Relaxed point defects in In6WO12 (R-3)

Each is one defect in a periodic cell, named by the atoms that it adds and removes. Nearby atoms may have rearranged, and its site needn't be the most stable one. Unless it was free, the lattice is the bulk crystal's, which may come from another functional.

One O vacancy (In36O71W6), relaxed in r2SCAN:
113
Lattice="0 -10.9899 -2.9835 -9.5175 -27.4747 -2.9835 -9.5175 -10.9899 -11.9338" pbc="T T T"
O -18.154 -48.153 -16.828
O -17.908 -42.348 -15.435
O -11.488 -27.42 -15.431
In -16.834 -44.253 -15.1
In -15.594 -37.493 -15.097
In -15.146 -33.642 -15.109
In -16.484 -40.955 -14.733
O -15.39 -42.878 -14.375
O -15.131 -39.412 -14.354
O -12.283 -24.879 -14.374
O -17.075 -33.162 -14.334
O -11.148 -21.827 -13.952
O -15.979 -29.996 -13.873
O -13.661 -31.596 -13.819
O -13.408 -28.899 -13.846
O -12.702 -35.865 -13.049
O -14.946 -34.27 -13.011
O -10.218 -26.057 -13.008
O -15.316 -37.024 -12.922
O -11.411 -32.7 -12.492
O -13.394 -26.499 -12.456
O -13.099 -22.938 -12.461
O -8.651 -18.365 -12.439
In -12.102 -24.879 -12.175
In -10.405 -14.483 -12.171
In -15.136 -39.192 -12.123
In -10.863 -18.468 -12.088
W -9.541 -27.451 -11.951
W -14.196 -35.655 -11.924
In -7.846 -20.204 -11.854
In -8.647 -24.027 -11.75
In -11.576 -21.466 -11.777
In -13.355 -32.214 -11.742
In -12.93 -28.427 -11.738
O -10.638 -23.581 -11.392
O -12.282 -30.351 -11.35
O -13.576 -37.138 -10.891
O -13.276 -34.359 -10.904
O -11.095 -27.388 -10.855
O -8.613 -26.229 -10.853
O -8.837 -12.444 -10.88
O -12.673 -41.339 -10.008
O -10.455 -17.857 -10.01
O -7.916 -16.654 -9.99
O -10.235 -31.507 -9.931
O -8.423 -20.333 -9.677
O -11.527 -38.312 -9.503
O -13.41 -32.029 -9.494
O -13.142 -28.56 -9.492
O -8.638 -23.808 -9.517
O -6.761 -13.612 -9.499
In -10.815 -23.687 -9.163
In -7.312 -22.251 -9.166
In -6.088 -15.54 -9.159
In -12.084 -30.478 -9.121
In -10.298 -19.811 -8.963
W -9.51 -32.994 -8.908
In -8.662 -29.528 -8.763
In -7.006 -18.947 -8.771
In -12.93 -33.928 -8.723
In -11.718 -27.203 -8.742
In -8.177 -25.699 -8.727
O -12.309 -35.884 -8.434
O -10.659 -29.103 -8.404
O -10.398 -25.635 -8.428
O -5.931 -20.852 -8.431
O -5.611 -17.436 -8.392
O -7.518 -11.199 -8.405
O -11.103 -32.892 -7.851
O -8.595 -31.674 -7.879
O -8.894 -18.081 -7.941
O -6.28 -8.012 -7.853
O -10.196 -37.017 -7.069
O -7.943 -22.086 -7.056
O -10.422 -23.297 -7.033
O -5.666 -15.043 -7.026
O -5.412 -12.252 -6.999
O -8.691 -29.287 -6.541
O -8.386 -25.845 -6.519
O -6.762 -19.075 -6.519
In -10.86 -29.272 -6.172
In -7.297 -27.784 -6.151
In -10.401 -25.433 -6.191
In -6.135 -21.011 -6.157
In -5.639 -17.199 -6.157
W -4.749 -13.754 -5.945
In -8.651 -35.047 -5.753
In -8.145 -31.193 -5.77
In -3.928 -10.324 -5.787
In -6.951 -24.492 -5.746
O -10.375 -31.207 -5.422
O -5.873 -26.369 -5.399
O -5.629 -22.923 -5.405
O -7.55 -16.65 -5.447
O -8.807 -23.45 -4.898
O -4.041 -15.182 -4.886
O -6.351 -13.607 -4.891
O -3.828 -12.423 -4.888
O -3.364 -19.36 -4.165
O -7.909 -27.568 -4.055
O -5.824 -20.549 -3.99
O -5.491 -17.719 -4.032
O -3.956 -10.039 -3.561
O -6.737 -24.569 -3.507
O -3.63 -6.607 -3.526
In -2.549 -8.551 -3.237
W -9.511 -27.491 -3.018
W -4.796 -19.226 -2.991
In -3.875 -15.826 -2.773
In -3.435 -11.933 -2.774
In -2.191 -5.296 -2.726
O -1.144 -7.22 -2.41
O -0.869 -1.357 -1.09
